Relaxed structures: I4/mcm Hf2Ge(101) on P-3m1 MgAl2C2(10-11)

4 cells of Hf2Ge(101) on 5 of MgAl2C2(10-11), with [11-1] along [4-51-3]; the film is strained by −0.7% and −1.2% in the plane and +0.6% along its normal. The learned potential PET-MAD placed the film on the substrate, for up to three pairs of terminations. DFT then relaxed up to 6 Å on each side of the interface, with the rest of the substrate held and the rest of the film rigid, and the same atoms of each slab alone.

The interface (70 Al, 70 C, 24 Ge, 48 Hf and 35 Mg atoms), relaxed in r2SCAN+rVV10:
247
Lattice="-8.4155 -6.4559 0 8.4155 -6.4559 0 0 0 43.2" pbc="T T F"
Al -0.003 -10.642 6.849
Al -5.052 -4.186 6.849
Al -1.686 -4.186 6.849
Al 1.68 -4.186 6.849
Al 5.046 -4.186 6.849
C -1.684 -9.737 7.29
C 1.682 -9.737 7.29
C -3.368 -3.281 7.29
C -0.001 -3.281 7.29
C 3.365 -3.281 7.29
Mg -3.364 -7.785 7.426
Mg 0.002 -7.785 7.426
Mg 3.369 -7.785 7.426
Mg -1.681 -1.329 7.426
Mg 1.685 -1.329 7.426
C -0.001 -12.511 7.664
C -5.051 -6.055 7.664
C -1.685 -6.055 7.664
C 1.682 -6.055 7.664
C 5.048 -6.055 7.664
Al -6.735 -5.281 8.373
Al -3.369 -5.281 8.373
Al -0.002 -5.281 8.373
Al 3.364 -5.281 8.373
Al 6.73 -5.281 8.373
Al -1.683 -9.259 9.25
Al 1.683 -9.259 9.25
Al -3.366 -2.803 9.25
Al 0 -2.803 9.25
Al 3.366 -2.803 9.25
C -3.366 -8.408 9.929
C 0 -8.408 9.929
C 3.367 -8.408 9.929
C -1.683 -1.952 9.929
C 1.683 -1.952 9.929
Mg -5.051 -6.582 10.135
Mg -1.684 -6.582 10.135
Mg 1.682 -6.582 10.135
Mg 5.048 -6.582 10.135
Mg -0.001 -0.126 10.135
C -1.683 -11.222 10.306
C 1.683 -11.222 10.306
C -3.366 -4.766 10.306
C 0 -4.766 10.306
C 3.366 -4.766 10.306
Al 0 -10.354 10.93
Al -5.05 -3.898 10.93
Al -1.684 -3.898 10.93
Al 1.683 -3.898 10.93
Al 5.049 -3.898 10.93
Al -3.366 -7.944 11.887
Al 0 -7.944 11.887
Al 3.366 -7.944 11.887
Al -1.683 -1.488 11.887
Al 1.683 -1.488 11.887
C -5.049 -7.09 12.544
C -1.683 -7.09 12.544
C 1.683 -7.09 12.544
C 5.049 -7.091 12.544
C 0 -0.635 12.544
Mg -6.732 -5.266 12.709
Mg -3.366 -5.266 12.709
Mg 0 -5.266 12.709
Mg 3.366 -5.266 12.709
Mg 6.732 -5.266 12.709
C -3.366 -9.896 12.875
C 0 -9.896 12.875
C 3.366 -9.896 12.875
C -1.683 -3.441 12.875
C 1.683 -3.441 12.875
Al -1.683 -9.043 13.532
Al 1.683 -9.043 13.532
Al -3.366 -2.587 13.532
Al 0 -2.587 13.532
Al 3.366 -2.587 13.532
Al -5.049 -6.627 14.488
Al -1.683 -6.627 14.488
Al 1.683 -6.627 14.488
Al 5.049 -6.627 14.488
Al 0 -0.171 14.488
C -6.732 -5.774 15.145
C -3.366 -5.774 15.145
C 0 -5.774 15.145
C 3.366 -5.774 15.145
C 6.732 -5.774 15.145
Mg 0 -10.405 15.31
Mg -5.049 -3.949 15.31
Mg -1.683 -3.949 15.31
Mg 1.683 -3.949 15.31
Mg 5.049 -3.949 15.31
C -5.049 -8.58 15.476
C -1.683 -8.58 15.476
C 1.683 -8.58 15.476
C 5.049 -8.58 15.476
C 0 -2.124 15.476
Al -6.732 -7.727 16.133
Al -3.366 -7.727 16.133
Al 0 -7.727 16.133
Al 3.366 -7.727 16.133
Al 6.732 -7.727 16.133
Al -6.732 -5.311 17.089
Al -3.366 -5.311 17.089
Al 0 -5.311 17.089
Al 3.366 -5.311 17.089
Al 6.732 -5.311 17.089
C 0 -10.914 17.746
C -5.049 -4.458 17.746
C -1.683 -4.458 17.746
C 1.683 -4.458 17.746
C 5.049 -4.458 17.746
Mg -1.683 -9.089 17.912
Mg 1.683 -9.089 17.912
Mg -3.366 -2.633 17.912
Mg 0 -2.633 17.912
Mg 3.366 -2.633 17.912
C -6.732 -7.264 18.077
C -3.366 -7.264 18.077
C 0 -7.264 18.077
C 3.366 -7.264 18.077
C 6.732 -7.264 18.077
Al -0.003 -12.88 18.733
Al -1.693 -6.404 18.729
Al 1.697 -6.395 18.718
Al 5.057 -6.399 18.723
Al -5.06 -6.423 18.766
Al 0.017 -10.482 19.702
Al -5.063 -4.012 19.732
Al -1.7 -3.984 19.699
Al 1.677 -3.989 19.692
Al 5.058 -4 19.693
C -1.637 -9.599 20.303
C 3.351 -3.173 20.309
C 1.683 -9.59 20.445
Mg 0.062 -7.794 20.406
C -3.39 -3.146 20.423
C -0.03 -3.139 20.356
Mg -3.346 -7.774 20.49
Mg 3.378 -7.759 20.462
Mg 6.699 -7.757 20.557
Mg 1.537 -1.37 20.577
C -0.006 -12.418 20.674
C 1.71 -5.988 20.68
C -5.044 -5.918 20.713
C -1.704 -5.947 20.661
C 5.056 -5.934 20.655
Al -0.001 -5.113 21.265
Al -1.686 -11.57 21.358
Al 1.665 -11.588 21.385
Al -3.361 -5.057 21.402
Al 3.401 -5.117 21.368
Al -1.565 -9.129 22.225
Al 3.368 -2.67 22.21
Al 1.71 -9.084 22.407
Al -0.215 -2.772 22.435
Al -3.352 -2.617 22.367
C -3.337 -8.262 22.694
Mg -1.852 -6.597 22.933
C 1.614 -1.869 22.944
C -1.8 -1.696 23.034
Mg -5.02 -6.718 23.1
C 0.089 -4.673 23.114
Mg -0.125 -0.157 23.112
C 0.026 -8.27 23.196
Mg 1.565 -6.456 23.179
C 1.661 -11.271 23.341
C -1.617 -10.987 23.259
C 3.385 -8.373 23.306
C 3.489 -4.543 23.339
Mg 5.172 -6.374 23.464
C -3.236 -4.73 23.478
Al -3.212 -9.963 23.782
Al 1.68 -3.726 23.799
Al -5.027 -3.965 23.855
Al 0.071 -10.245 24.037
Al -1.098 -4.753 24.641
Hf -2.613 -2.48 25.109
Hf -0.471 -7.719 25.38
Hf -6.785 -5.816 25.429
Hf 3.563 -4.535 25.638
Ge 7.588 -6.943 25.831
Hf -3.473 -5.81 25.767
Ge -3.146 -8.542 25.853
Hf 2.869 -7.581 25.925
Ge 1.113 -5.42 25.916
Hf -1.514 -10.839 26.177
Ge 3.265 -10.146 26.172
Hf 0.804 -2.652 26.267
Hf 5.218 -6.558 27.437
Hf 0.94 -9.794 27.481
Hf -1.089 -4.92 27.469
Hf -5.254 -8.147 27.559
Ge 0.752 -7.053 27.85
Ge -1.381 -2.161 27.821
Ge -5.521 -5.412 27.89
Ge 4.926 -3.78 27.931
Hf -1.833 -8.056 28.299
Hf -8.124 -6.403 28.308
Hf 2.345 -4.824 28.378
Hf -3.887 -3.149 28.358
Hf -1.322 -10.842 29.592
Hf 2.887 -7.624 29.601
Hf -3.398 -6.01 29.584
Hf 0.781 -2.745 29.561
Ge 0.322 -8.63 29.952
Ge -5.981 -7.005 29.984
Ge 4.541 -5.404 29.954
Ge -1.757 -3.776 29.958
Hf 2.097 -10.73 30.337
Hf -4.22 -9.112 30.345
Hf 6.293 -7.514 30.339
Hf -0.015 -5.898 30.326
Hf -1.862 -8.108 31.643
Hf -8.173 -6.494 31.643
Hf 2.346 -4.88 31.643
Hf -3.966 -3.266 31.643
Ge -0.082 -10.212 32.041
Ge 4.126 -6.984 32.041
Ge -2.186 -5.37 32.041
Ge 2.022 -2.142 32.041
Hf 1.541 -7.975 32.41
Hf -4.771 -6.361 32.41
Hf 5.748 -4.747 32.41
Hf -0.563 -3.133 32.41
Hf 2.07 -10.808 33.732
Hf -4.242 -9.194 33.732
Hf 6.277 -7.58 33.732
Hf -0.034 -5.966 33.732
Ge -0.518 -11.811 34.073
Ge 3.69 -8.583 34.073
Ge -2.622 -6.969 34.073
Ge 1.586 -3.741 34.073
Hf -0.825 -9.045 34.528
Hf -7.136 -7.431 34.528
Hf 3.383 -5.817 34.528
Hf -2.929 -4.203 34.528
Hf 1.546 -7.917 35.68
Hf -4.766 -6.303 35.68
Hf 5.754 -4.689 35.68
Hf -0.558 -3.075 35.68
Ge 3.236 -10.104 36.344
Ge -3.075 -8.49 36.344
Ge 7.444 -6.876 36.344
Ge 1.132 -5.262 36.344
Hf 0.774 -11.195 36.404
Hf 4.982 -7.967 36.404
Hf -1.33 -6.353 36.404
Hf 2.878 -3.125 36.404

The strained slab of I4/mcm Hf2Ge(101) alone (24 Ge and 48 Hf atoms), relaxed in r2SCAN+rVV10:
72
Lattice="-8.4155 -6.4559 0 8.4155 -6.4559 0 0 0 24" pbc="T T F"
Ge 3.258 -10.281 6.606
Ge -3.054 -8.667 6.606
Hf -0.482 -7.731 6.609
Ge 7.465 -7.053 6.606
Hf -6.794 -6.117 6.609
Ge 1.154 -5.439 6.606
Hf 3.726 -4.503 6.609
Hf -2.586 -2.889 6.609
Hf -1.333 -10.857 7.316
Hf 2.874 -7.629 7.316
Hf -3.437 -6.015 7.316
Hf 0.77 -2.787 7.316
Hf 1.057 -9.775 8.461
Hf -5.255 -8.161 8.461
Hf 5.265 -6.547 8.461
Hf -1.047 -4.933 8.461
Ge -3.463 -10.237 8.918
Ge 0.744 -7.009 8.918
Ge -5.567 -5.395 8.918
Ge -1.36 -2.167 8.918
Hf -1.843 -8.015 9.249
Hf -8.155 -6.401 9.249
Hf 2.365 -4.787 9.249
Hf -3.947 -3.173 9.249
Hf -1.323 -10.862 10.587
Hf 2.885 -7.634 10.587
Hf -3.426 -6.02 10.587
Hf 0.781 -2.792 10.587
Ge 0.308 -8.618 10.938
Ge -6.004 -7.004 10.938
Ge 4.516 -5.39 10.938
Ge -1.796 -3.776 10.938
Hf 2.068 -10.743 11.363
Hf -4.244 -9.129 11.363
Hf 6.276 -7.515 11.363
Hf -0.036 -5.901 11.363
Hf -1.885 -8.101 12.637
Hf -8.197 -6.487 12.637
Hf 2.323 -4.873 12.637
Hf -3.989 -3.259 12.637
Ge -0.105 -10.205 13.034
Ge 4.102 -6.977 13.034
Ge -2.209 -5.363 13.034
Ge 1.999 -2.135 13.034
Hf 1.517 -7.968 13.403
Hf -4.795 -6.354 13.403
Hf 5.725 -4.74 13.403
Hf -0.587 -3.126 13.403
Hf 2.046 -10.8 14.725
Hf -4.265 -9.187 14.725
Hf 6.254 -7.573 14.725
Hf -0.058 -5.958 14.725
Ge -0.541 -11.804 15.066
Ge 3.666 -8.576 15.066
Ge -2.645 -6.962 15.066
Ge 1.563 -3.734 15.066
Hf -0.848 -9.038 15.521
Hf 3.36 -5.81 15.521
Hf -2.952 -4.196 15.521
Hf 1.256 -0.968 15.521
Hf 1.523 -7.909 16.673
Hf -4.789 -6.295 16.673
Hf 5.731 -4.681 16.673
Hf -0.581 -3.067 16.673
Ge 3.213 -10.097 17.337
Ge -3.099 -8.483 17.337
Ge 7.421 -6.869 17.337
Ge 1.109 -5.255 17.337
Hf 0.751 -11.187 17.397
Hf 4.959 -7.959 17.397
Hf -1.353 -6.345 17.397
Hf 2.855 -3.117 17.397
